Relaxed structures from a DFT study of Ta5Si3 (I4/mcm)

They can include metastable forms and reference structures, such as a clean host or a free molecule. Learned potentials proposed many of the starting structures, and made any amorphous part.

A crystal (Ta5Si3), relaxed in rev-vdW-DF2:
{"group": "I4/mcm", "cell": {"a": 6.538, "c": 11.883}, "sites": [["Si", "4a", 0, 0, 0.25], ["Si", "8h", 0.1305, 0.3695, 0.5], ["Ta", "4c", 0, 0, 0], ["Ta", "16l", 0.1645, 0.3355, 0.1505]]}
